Relaxed structures from a DFT study of B on Si's site next to O on C's site in SiC (P63mc)

They can include metastable forms and reference structures, such as a clean host or a free molecule. Learned potentials proposed many of the starting structures, and made any amorphous part.

A periodic cell (BC199OSi199, charge +1), relaxed in r2SCAN:
400
Lattice="15.3894 0 0 -7.6947 13.3276 0 0 0 20.1543" pbc="T T T"
Si 0.001 -0.001 -0.001
Si 3.078 0 -0.001
Si 6.154 -0.001 -0.001
Si 9.232 -0.001 0
Si 12.313 -0.001 0
Si -1.538 2.664 0
Si 1.54 2.665 0.002
Si 4.615 2.665 0.002
Si 7.693 2.664 0
Si 10.772 2.664 0
Si -3.078 5.33 -0.002
Si 0.001 5.331 0
Si 3.078 5.331 0.002
Si 6.155 5.331 0
Si 9.233 5.33 -0.002
Si 1.539 7.997 0
Si 4.617 7.997 0
Si -0.001 10.663 -0.001
Si 3.078 10.662 -0.001
Si 6.156 10.663 -0.001
C -1.537 2.662 1.891
C 1.541 2.661 1.895
C 4.614 2.661 1.895
C 7.693 2.662 1.891
C 10.772 2.662 1.89
C 0.001 5.328 1.891
C 3.078 5.329 1.893
C 6.154 5.328 1.891
C 9.233 5.328 1.889
C 12.312 5.328 1.889
C -1.539 7.994 1.889
C 1.539 7.996 1.89
C 4.617 7.996 1.89
C 7.694 7.994 1.889
C 10.772 7.993 1.887
C -6.156 10.66 1.89
C -3.078 10.66 1.89
C -0.001 10.662 1.892
C 3.078 10.662 1.89
C 6.157 10.662 1.892
C -7.693 13.325 1.892
C -4.617 13.323 1.893
C -1.541 13.325 1.892
C 1.537 13.325 1.892
C 4.618 13.325 1.892
Si 0.001 1.774 2.523
Si 3.078 1.77 2.527
Si 6.154 1.774 2.523
Si 9.233 1.775 2.52
Si 12.312 1.775 2.52
Si -1.538 4.439 2.519
Si 1.54 4.438 2.523
Si 4.615 4.438 2.523
Si 7.693 4.439 2.519
Si 10.772 4.439 2.518
Si -3.078 7.104 2.516
Si 0.001 7.105 2.518
Si 3.078 7.106 2.52
Si 6.154 7.105 2.518
Si 9.233 7.104 2.516
Si -4.617 9.769 2.514
Si -1.539 9.77 2.517
Si 1.539 9.773 2.519
Si 4.617 9.773 2.519
Si 7.694 9.77 2.517
Si -6.156 12.436 2.52
Si -3.078 12.436 2.52
Si -0.003 12.439 2.523
Si 3.078 12.438 2.521
Si 6.158 12.439 2.523
C 0.003 1.772 4.423
C 3.078 1.76 4.435
C 6.152 1.772 4.423
C 9.232 1.774 4.417
C 12.313 1.774 4.417
C -1.537 4.437 4.416
C 1.541 4.433 4.422
C 4.614 4.433 4.422
C 7.692 4.437 4.416
C 10.772 4.438 4.415
C -3.077 7.101 4.413
C 0.002 7.102 4.416
C 3.078 7.105 4.417
C 6.153 7.102 4.416
C 9.232 7.101 4.413
C -4.617 9.765 4.416
C -1.539 9.767 4.419
C 1.538 9.773 4.418
C 4.618 9.773 4.418
C 7.695 9.767 4.419
C -6.155 12.43 4.424
C -3.079 12.43 4.424
C -0.006 12.439 4.425
C 3.078 12.438 4.419
C 6.162 12.439 4.425
Si 9.232 -0.001 5.041
Si 12.313 -0.001 5.041
Si 7.693 2.661 5.04
Si 10.772 2.661 5.038
Si 13.852 2.661 5.04
Si 0.002 5.324 5.038
Si 3.078 5.327 5.041
Si 6.153 5.324 5.038
Si 9.232 5.323 5.035
Si 12.312 5.323 5.035
Si -1.537 7.986 5.033
Si 1.539 7.994 5.037
Si 4.616 7.994 5.037
Si 7.692 7.986 5.033
Si 10.772 7.984 5.031
Si -3.078 10.652 5.028
Si -0.001 10.661 5.038
Si 3.078 10.662 5.038
Si 6.156 10.661 5.038
Si 9.233 10.652 5.028
Si -4.617 13.309 5.05
Si 0.007 0.001 5.051
Si 6.149 0.001 5.051
Si 1.54 2.656 5.051
Si 4.615 2.656 5.051
C 9.228 -0.001 6.932
C 12.317 -0.001 6.932
C 1.548 2.65 6.946
C 4.607 2.65 6.946
C -1.534 2.659 6.93
C 7.69 2.659 6.93
C 10.772 2.66 6.928
C 0.005 5.322 6.929
C 3.078 5.331 6.931
C 6.151 5.322 6.929
C 9.231 5.321 6.927
C 12.313 5.321 6.927
C -1.536 7.984 6.925
C 1.538 7.996 6.928
C 4.617 7.996 6.928
C 7.691 7.984 6.925
C 10.772 7.98 6.924
C -3.08 10.643 6.94
C 9.235 10.643 6.94
C -0.007 10.661 6.931
C 3.078 10.662 6.93
C 6.162 10.661 6.931
C 0.02 0.002 6.953
C 6.135 0.002 6.953
C -4.617 13.281 6.973
Si -3.075 8.854 7.548
Si 9.23 8.854 7.548
Si -4.617 11.501 7.504
Si 1.571 0.879 7.611
Si 4.584 0.879 7.611
Si 7.685 0.886 7.565
Si 10.772 0.885 7.56
Si 13.859 0.886 7.565
Si 0.006 3.544 7.561
Si 6.15 3.544 7.561
Si 9.231 3.544 7.558
Si 12.313 3.544 7.558
Si 3.078 3.559 7.567
Si -1.536 6.205 7.556
Si 1.539 6.219 7.559
Si 4.616 6.219 7.559
Si 7.691 6.205 7.556
Si 10.772 6.2 7.555
Si -0.001 8.881 7.556
Si 3.078 8.885 7.558
Si 6.156 8.881 7.556
Si -1.542 11.552 7.554
Si 1.536 11.551 7.557
Si 4.619 11.551 7.557
Si 7.697 11.552 7.554
O -4.617 11.243 9.335
C -3.08 8.856 9.446
C 9.235 8.856 9.446
C -1.593 11.555 9.447
C 7.748 11.555 9.447
C 1.67 0.858 9.527
C 4.485 0.858 9.527
C 7.659 0.88 9.459
C 10.772 0.882 9.456
C 13.886 0.88 9.459
C 0.007 3.544 9.457
C 6.148 3.544 9.457
C 9.229 3.542 9.454
C 12.315 3.542 9.454
C 3.078 3.576 9.462
C -1.537 6.207 9.452
C 1.537 6.227 9.455
C 4.619 6.227 9.455
C 7.692 6.207 9.452
C 10.772 6.201 9.451
C -0.007 8.887 9.452
C 3.078 8.889 9.454
C 6.163 8.887 9.452
C 1.526 11.552 9.453
C 4.629 11.552 9.453
Si 0.06 0.012 10.095
Si 6.095 0.012 10.095
Si 9.219 0.001 10.079
Si 12.325 0.001 10.079
Si -1.532 2.659 10.081
Si 1.553 2.682 10.094
Si 4.602 2.682 10.094
Si 7.687 2.659 10.081
Si 10.772 2.659 10.079
Si 0.006 5.327 10.081
Si 3.078 5.347 10.082
Si 6.149 5.327 10.081
Si 9.23 5.317 10.078
Si 12.314 5.317 10.078
Si -1.529 7.977 10.078
Si 1.538 8.002 10.078
Si 4.617 8.002 10.078
Si 7.684 7.977 10.078
Si 10.772 7.964 10.08
Si -3.051 10.595 10.066
Si 9.206 10.595 10.066
Si -0.012 10.662 10.077
Si 3.078 10.665 10.077
Si 6.168 10.662 10.077
B 3.078 0.449 10.244
C 3.078 0.051 11.828
C -6.125 10.68 11.923
C -3.109 10.68 11.923
C 0.001 0.01 11.968
C 6.154 0.01 11.968
C 9.23 0.004 11.966
C 12.315 0.004 11.966
C -1.538 2.669 11.968
C 1.537 2.688 11.976
C 4.618 2.688 11.976
C 7.693 2.669 11.968
C 10.772 2.666 11.967
C -3.078 5.33 11.966
C -0.002 5.34 11.968
C 3.078 5.344 11.97
C 6.157 5.34 11.968
C 9.233 5.33 11.966
C -1.544 8.002 11.962
C 1.537 8.005 11.965
C 4.619 8.005 11.965
C 7.699 8.002 11.962
C 10.772 7.993 11.962
C -0.009 10.67 11.96
C 3.078 10.669 11.964
C 6.164 10.67 11.96
Si -6.136 12.477 12.546
Si -3.098 12.477 12.546
Si 0.001 1.789 12.601
Si 3.078 1.806 12.593
Si 6.154 1.789 12.601
Si 9.232 1.78 12.599
Si 12.312 1.78 12.599
Si -1.538 4.446 12.6
Si 7.693 4.446 12.6
Si 10.772 4.441 12.599
Si 1.538 4.46 12.605
Si 4.618 4.46 12.605
Si -3.077 7.104 12.598
Si 0 7.115 12.599
Si 3.078 7.119 12.6
Si 6.156 7.115 12.599
Si 9.233 7.104 12.598
Si -4.617 9.767 12.59
Si -1.544 9.781 12.583
Si 1.537 9.78 12.595
Si 4.618 9.78 12.595
Si 7.699 9.781 12.583
Si -0.003 12.447 12.597
Si 3.078 12.445 12.596
Si 6.158 12.447 12.597
C 0.001 1.784 14.492
C 3.078 1.781 14.485
C 6.154 1.784 14.492
C 9.233 1.781 14.493
C 12.312 1.781 14.493
C -1.538 4.447 14.494
C 7.694 4.447 14.494
C 10.772 4.445 14.493
C 1.539 4.452 14.497
C 4.616 4.452 14.497
C -3.079 7.11 14.49
C -0.002 7.115 14.492
C 3.078 7.117 14.494
C 6.157 7.115 14.492
C 9.234 7.11 14.49
C -4.617 9.776 14.477
C -1.548 9.783 14.476
C 1.536 9.781 14.489
C 4.619 9.781 14.489
C 7.703 9.783 14.476
C -6.144 12.448 14.455
C -3.091 12.448 14.455
C -0.003 12.445 14.488
C 3.078 12.444 14.49
C 6.159 12.445 14.488
Si 0.006 0.004 15.103
Si 3.078 0.006 15.106
Si 6.149 0.004 15.103
Si 9.232 0.004 15.116
Si 12.312 0.004 15.116
Si -1.539 2.67 15.118
Si 1.538 2.673 15.115
Si 4.617 2.673 15.115
Si 7.694 2.67 15.118
Si 10.772 2.668 15.118
Si -3.078 5.332 15.117
Si -0.001 5.337 15.119
Si 3.078 5.34 15.121
Si 6.157 5.337 15.119
Si 9.233 5.332 15.117
Si -4.617 7.998 15.113
Si -1.542 8.002 15.111
Si 1.538 8.003 15.117
Si 4.617 8.003 15.117
Si 7.697 8.002 15.111
Si -6.151 10.674 15.101
Si -3.083 10.674 15.101
Si -0.003 10.669 15.111
Si 3.078 10.668 15.114
Si 6.159 10.669 15.111
C 0.004 0.001 16.995
C 3.078 0.003 16.996
C 6.151 0.001 16.995
C 9.232 0.002 17.004
C 12.312 0.002 17.004
C -1.538 2.668 17.005
C 1.54 2.669 17.004
C 4.615 2.669 17.004
C 7.693 2.668 17.005
C 10.772 2.667 17.006
C -3.078 5.333 17.005
C -0.001 5.335 17.007
C 3.078 5.336 17.008
C 6.156 5.335 17.007
C 9.233 5.333 17.005
C -4.617 8 17
C -1.54 8.002 17
C 1.538 8 17.005
C 4.617 8 17.005
C 7.695 8.002 17
C -6.154 10.668 16.992
C -3.08 10.668 16.992
C -0.003 10.664 16.999
C 3.078 10.665 17.003
C 6.158 10.664 17
Si 1.54 0.891 17.632
Si 4.615 0.891 17.632
Si 7.692 0.889 17.632
Si 10.772 0.889 17.636
Si 13.853 0.889 17.632
Si 0 3.557 17.636
Si 3.078 3.558 17.637
Si 6.155 3.557 17.636
Si 9.233 3.555 17.636
Si 12.312 3.555 17.636
Si -1.54 6.223 17.635
Si 1.538 6.223 17.638
Si 4.617 6.223 17.638
Si 7.695 6.223 17.635
Si 10.772 6.222 17.634
Si -3.079 8.89 17.629
Si -0.001 8.888 17.634
Si 3.078 8.888 17.635
Si 6.156 8.888 17.634
Si 9.234 8.89 17.629
Si -4.617 11.555 17.629
Si -1.541 11.554 17.63
Si 1.538 11.552 17.633
Si 4.618 11.552 17.633
Si 7.696 11.554 17.63
C 1.54 0.888 19.53
C 4.616 0.888 19.53
C 7.692 0.887 19.53
C 10.772 0.887 19.532
C 13.852 0.887 19.53
C 0.001 3.554 19.533
C 3.078 3.554 19.533
C 6.154 3.554 19.533
C 9.233 3.553 19.532
C 12.312 3.553 19.532
C -1.539 6.22 19.531
C 1.539 6.221 19.533
C 4.616 6.221 19.533
C 7.694 6.22 19.531
C 10.772 6.22 19.53
C -3.078 8.887 19.527
C -0.001 8.886 19.53
C 3.078 8.886 19.531
C 6.156 8.886 19.53
C 9.233 8.887 19.527
C -4.617 11.551 19.527
C -1.54 11.551 19.528
C 1.538 11.55 19.53
C 4.617 11.55 19.53
C 7.696 11.551 19.528
Si -4.617 7.997 20.15
Si -1.539 7.997 20.152
Si 7.694 7.997 20.152
Si -6.156 10.662 20.151
Si -3.078 10.662 20.151

A periodic cell (BC199OSi199, net moment 1 μB), relaxed in r2SCAN:
400
Lattice="15.3894 0 0 -7.6947 13.3276 0 0 0 20.1543" pbc="T T T"
Si -0.001 0.002 0
Si 3.077 0.001 -0.001
Si 6.155 0 0
Si 9.233 0.001 0.002
Si 12.311 0.002 0.003
Si -1.539 2.666 0
Si 7.695 2.666 0.001
Si 10.774 2.665 0.003
Si -3.077 5.33 0
Si 6.156 5.332 -0.001
Si 9.235 5.331 0
Si -4.616 7.996 -0.001
Si -1.539 7.996 -0.001
Si 4.617 7.998 -0.001
Si 7.695 7.998 0
Si -6.156 10.664 -0.001
Si -3.078 10.663 -0.001
Si -0.001 10.662 0
Si 3.078 10.663 0.001
Si 6.156 10.664 0
C 0.001 0.004 1.892
C 3.078 0.002 1.891
C 6.156 0.001 1.89
C 9.236 0.002 1.893
C 12.314 0.005 1.896
C -1.535 2.668 1.894
C 1.541 2.668 1.89
C 4.619 2.667 1.889
C 7.698 2.667 1.891
C 10.778 2.666 1.896
C -3.075 5.331 1.892
C 0.002 5.333 1.89
C 3.08 5.333 1.887
C 6.159 5.333 1.889
C 9.237 5.332 1.891
C -4.615 7.997 1.891
C -1.538 7.997 1.891
C 1.54 7.999 1.889
C 4.619 7.999 1.889
C 7.697 7.999 1.89
C -6.155 10.665 1.891
C -3.078 10.663 1.89
C 0 10.663 1.89
C 3.08 10.666 1.891
C 6.158 10.666 1.891
Si 0.002 1.78 2.523
Si 3.08 1.779 2.519
Si 6.159 1.778 2.519
Si 9.238 1.779 2.525
Si 12.318 1.782 2.531
Si -1.536 4.444 2.523
Si 1.542 4.445 2.516
Si 4.621 4.445 2.517
Si 7.698 4.444 2.521
Si 10.776 4.443 2.525
Si -3.076 7.107 2.523
Si 0.002 7.11 2.519
Si 3.081 7.111 2.517
Si 6.158 7.11 2.519
Si 9.236 7.109 2.521
Si -4.616 9.775 2.521
Si -1.538 9.775 2.52
Si 1.541 9.777 2.519
Si 4.619 9.777 2.521
Si 7.696 9.776 2.521
Si -6.156 12.442 2.523
Si -3.077 12.44 2.52
Si 0.001 12.441 2.521
Si 3.081 12.443 2.525
Si 6.157 12.443 2.525
C 0.007 1.783 4.425
C 3.083 1.781 4.419
C 6.162 1.779 4.416
C 9.243 1.78 4.422
C 12.326 1.786 4.436
C -1.531 4.447 4.425
C 1.546 4.448 4.416
C 4.623 4.446 4.414
C 7.7 4.444 4.417
C 10.778 4.443 4.422
C -3.075 7.105 4.423
C 0.005 7.112 4.419
C 3.083 7.113 4.414
C 6.16 7.111 4.415
C 9.237 7.109 4.418
C -4.616 9.775 4.418
C -1.538 9.774 4.417
C 1.543 9.779 4.416
C 4.62 9.779 4.417
C 7.696 9.777 4.418
C -6.157 12.444 4.423
C -3.077 12.441 4.417
C 0.002 12.441 4.416
C 3.085 12.447 4.422
C 6.158 12.445 4.422
Si 3.079 0.002 5.04
Si 6.158 0.002 5.039
Si 9.237 0.003 5.043
Si 1.547 2.671 5.033
Si 4.626 2.669 5.036
Si 7.703 2.667 5.041
Si 0.008 5.337 5.033
Si 3.088 5.338 5.033
Si 6.163 5.334 5.038
Si 9.239 5.332 5.043
Si -4.615 7.996 5.043
Si -1.537 7.998 5.04
Si 1.546 8.004 5.036
Si 4.623 8.003 5.038
Si 7.699 8 5.04
Si -6.156 10.665 5.043
Si -3.078 10.663 5.04
Si 0.002 10.665 5.039
Si 3.083 10.669 5.041
Si 6.158 10.667 5.043
Si -0.003 0.006 5.052
Si 12.319 0.008 5.057
Si -1.523 2.676 5.06
Si 10.782 2.67 5.057
Si -3.075 5.326 5.052
C -0.01 0.015 6.947
C 3.077 0.007 6.931
C 6.156 0.001 6.928
C 9.234 0.001 6.93
C 12.322 0.017 6.946
C 1.555 2.677 6.938
C 4.629 2.669 6.925
C 7.705 2.666 6.93
C 10.792 2.667 6.946
C -3.07 5.316 6.947
C 0.017 5.34 6.938
C 3.092 5.34 6.924
C 6.165 5.335 6.928
C 9.241 5.33 6.931
C -4.614 7.994 6.932
C -1.534 7.993 6.931
C 1.548 8.006 6.925
C 4.624 8.004 6.928
C 7.699 8 6.929
C -6.157 10.668 6.932
C -3.078 10.663 6.93
C 0.001 10.663 6.928
C 3.083 10.672 6.93
C 6.158 10.67 6.931
C -1.499 2.69 6.979
Si 0.043 3.58 7.518
Si 1.535 0.891 7.556
Si 4.62 0.891 7.558
Si 7.697 0.889 7.562
Si 10.771 0.888 7.573
Si 13.847 0.919 7.622
Si 12.336 3.537 7.622
Si 3.105 3.567 7.551
Si 6.17 3.558 7.559
Si 9.246 3.553 7.57
Si -1.539 6.216 7.556
Si 1.563 6.238 7.551
Si 4.632 6.229 7.557
Si 7.705 6.222 7.561
Si 10.78 6.213 7.567
Si -3.077 8.883 7.559
Si 0.003 8.888 7.558
Si 3.088 8.897 7.559
Si 6.163 8.894 7.561
Si 9.237 8.888 7.562
Si -4.619 11.554 7.559
Si -1.539 11.551 7.559
Si 1.54 11.553 7.562
Si 4.621 11.563 7.57
Si 7.692 11.562 7.567
O 0.288 3.721 9.32
C 1.51 0.932 9.447
C 3.104 3.571 9.446
C -1.516 6.174 9.447
C 1.566 6.234 9.446
C 4.612 0.893 9.453
C 7.688 0.887 9.456
C 10.753 0.878 9.461
C 13.812 0.994 9.522
C 9.241 3.549 9.461
C 12.383 3.469 9.522
C 6.166 3.558 9.454
C 4.633 6.23 9.452
C 7.707 6.223 9.455
C 10.796 6.195 9.459
C -3.072 8.874 9.453
C 0.001 8.879 9.453
C 3.086 8.893 9.454
C 6.164 8.895 9.455
C 9.24 8.889 9.456
C -1.543 11.549 9.454
C 1.533 11.546 9.456
C -4.624 11.562 9.453
C 4.616 11.561 9.461
C 7.685 11.584 9.459
Si 3.067 0.016 10.077
Si 6.152 -0.001 10.078
Si 12.302 0.026 10.099
Si 15.343 0.05 10.09
Si 10.79 2.646 10.099
Si 1.612 2.674 10.069
Si 4.635 2.667 10.079
Si 7.702 2.665 10.08
Si 3.104 5.347 10.079
Si 6.17 5.335 10.078
Si 9.244 5.323 10.081
Si 12.331 5.267 10.09
Si 0.043 5.391 10.069
Si -1.532 7.981 10.077
Si 1.549 8.013 10.079
Si 4.627 8.008 10.078
Si 7.701 8.001 10.079
Si 10.778 7.982 10.079
Si -3.082 10.661 10.077
Si -0.004 10.66 10.078
Si 3.08 10.67 10.08
Si 6.153 10.676 10.081
Si 9.224 10.676 10.079
Si 1.53 13.323 10.082
B 13.413 2.414 10.271
C 13.806 2.641 11.858
C 1.513 2.682 11.924
C 0 5.301 11.924
C 3.067 0.003 11.96
C 15.38 0.004 11.968
C 4.611 2.667 11.964
C 7.686 2.663 11.969
C 10.749 2.659 11.981
C 3.08 5.333 11.963
C 6.157 5.332 11.966
C 9.233 5.329 11.969
C 12.309 5.322 11.968
C -1.543 7.987 11.96
C 1.537 7.992 11.964
C 4.617 7.998 11.966
C 7.695 7.997 11.967
C 10.772 7.992 11.966
C -3.084 10.66 11.964
C -0.007 10.657 11.966
C 3.07 10.657 11.969
C 6.153 10.663 11.969
C 9.229 10.665 11.966
C -1.548 13.326 11.966
C 1.528 13.322 11.971
C 4.599 13.312 11.981
Si -0.049 1.793 12.549
Si -1.55 4.394 12.549
Si 3.065 1.779 12.577
Si 6.15 1.775 12.597
Si 9.223 1.773 12.604
Si 12.299 1.77 12.57
Si 1.537 4.442 12.587
Si 4.62 4.444 12.596
Si 7.695 4.439 12.598
Si 10.766 4.432 12.598
Si -3.081 7.097 12.593
Si -0.005 7.097 12.577
Si 3.08 7.111 12.596
Si 6.156 7.109 12.597
Si 9.232 7.105 12.596
Si -4.623 9.771 12.594
Si -1.544 9.768 12.594
Si 1.534 9.77 12.597
Si 4.614 9.777 12.598
Si 7.691 9.775 12.596
Si -6.168 12.443 12.593
Si -3.086 12.439 12.594
Si -0.008 12.435 12.597
Si 3.068 12.433 12.604
Si 6.143 12.44 12.598
C -0.014 1.783 14.462
C 3.065 1.781 14.475
C 6.148 1.775 14.492
C 9.224 1.772 14.498
C 12.301 1.772 14.486
C -1.542 4.429 14.462
C 1.536 4.441 14.478
C 4.614 4.443 14.49
C 7.692 4.44 14.494
C 10.768 4.439 14.493
C -3.081 7.103 14.488
C -0.004 7.097 14.475
C 3.076 7.107 14.49
C 6.154 7.108 14.493
C 9.231 7.106 14.492
C -4.622 9.772 14.49
C -1.544 9.768 14.489
C 1.533 9.769 14.492
C 4.613 9.773 14.494
C 7.691 9.773 14.492
C -6.163 12.44 14.488
C -3.086 12.438 14.489
C -0.008 12.435 14.494
C 3.068 12.434 14.498
C 6.149 12.438 14.493
Si 3.069 0.001 15.107
Si 12.304 0 15.112
Si 15.381 0.006 15.103
Si 1.524 2.664 15.099
Si 4.609 2.665 15.109
Si 7.689 2.663 15.117
Si 10.768 2.66 15.112
Si 13.839 2.66 15.101
Si -0.01 5.32 15.099
Si 3.075 5.33 15.11
Si 6.154 5.33 15.115
Si 9.232 5.328 15.115
Si 12.312 5.322 15.103
Si -1.543 7.99 15.107
Si 1.534 7.991 15.109
Si 4.615 7.997 15.115
Si 7.693 7.996 15.115
Si 10.77 7.993 15.113
Si -3.083 10.66 15.112
Si -0.006 10.659 15.114
Si 3.072 10.66 15.117
Si 6.152 10.663 15.115
Si 9.229 10.663 15.113
Si -1.546 13.326 15.114
Si 1.532 13.324 15.119
C 3.074 0.002 16.999
C 6.152 -0.001 17.005
C 15.386 0.003 16.998
C 1.533 2.665 16.994
C 4.611 2.665 17
C 7.69 2.665 17.007
C 10.769 2.664 17.005
C 13.846 2.664 16.997
C -0.004 5.327 16.994
C 3.074 5.33 17
C 6.153 5.331 17.005
C 9.232 5.33 17.006
C 12.312 5.327 16.998
C -1.54 7.994 16.999
C 1.535 7.994 17
C 4.615 7.996 17.005
C 7.693 7.996 17.005
C 10.771 7.995 17.003
C -3.08 10.661 17.002
C -0.003 10.66 17.005
C 3.074 10.66 17.007
C 6.153 10.662 17.006
C 9.231 10.663 17.003
C 1.534 13.326 17.009
C 4.613 13.326 17.006
Si 1.534 0.889 17.63
Si 4.613 0.888 17.632
Si 7.691 0.888 17.636
Si 10.77 0.888 17.636
Si 13.847 0.889 17.632
Si -0.005 3.552 17.628
Si 3.072 3.552 17.629
Si 6.152 3.553 17.634
Si 9.232 3.552 17.636
Si 12.309 3.552 17.632
Si -1.541 6.216 17.629
Si 1.534 6.217 17.629
Si 4.614 6.219 17.633
Si 7.694 6.219 17.635
Si 10.773 6.217 17.632
Si -3.079 8.884 17.632
Si -0.003 8.883 17.632
Si 3.075 8.884 17.634
Si 6.154 8.886 17.635
Si 9.233 8.885 17.634
Si -1.542 11.55 17.634
Si 1.536 11.549 17.636
Si -4.619 11.552 17.632
Si 4.614 11.551 17.636
Si 7.692 11.553 17.632
C 1.538 0.89 19.529
C 4.615 0.889 19.53
C 7.694 0.889 19.533
C 10.772 0.889 19.534
C 13.85 0.89 19.531
C -0.001 3.554 19.528
C 3.076 3.554 19.527
C 6.155 3.554 19.531
C 9.234 3.554 19.534
C 12.312 3.554 19.531
C -1.539 6.219 19.528
C 1.537 6.219 19.527
C 4.616 6.22 19.53
C 7.695 6.22 19.532
C 10.774 6.219 19.53
C -3.077 8.885 19.53
C -0.001 8.885 19.53
C 3.077 8.885 19.531
C 6.156 8.886 19.532
C 9.234 8.886 19.531
C -4.617 11.552 19.53
C -1.54 11.551 19.531
C 1.538 11.551 19.533
C 4.616 11.552 19.534
C 7.694 11.553 19.53
Si 1.538 2.666 20.152
Si 4.616 2.666 20.152
Si -0.001 5.331 20.151
Si 3.077 5.331 20.15
Si 1.538 7.997 20.152
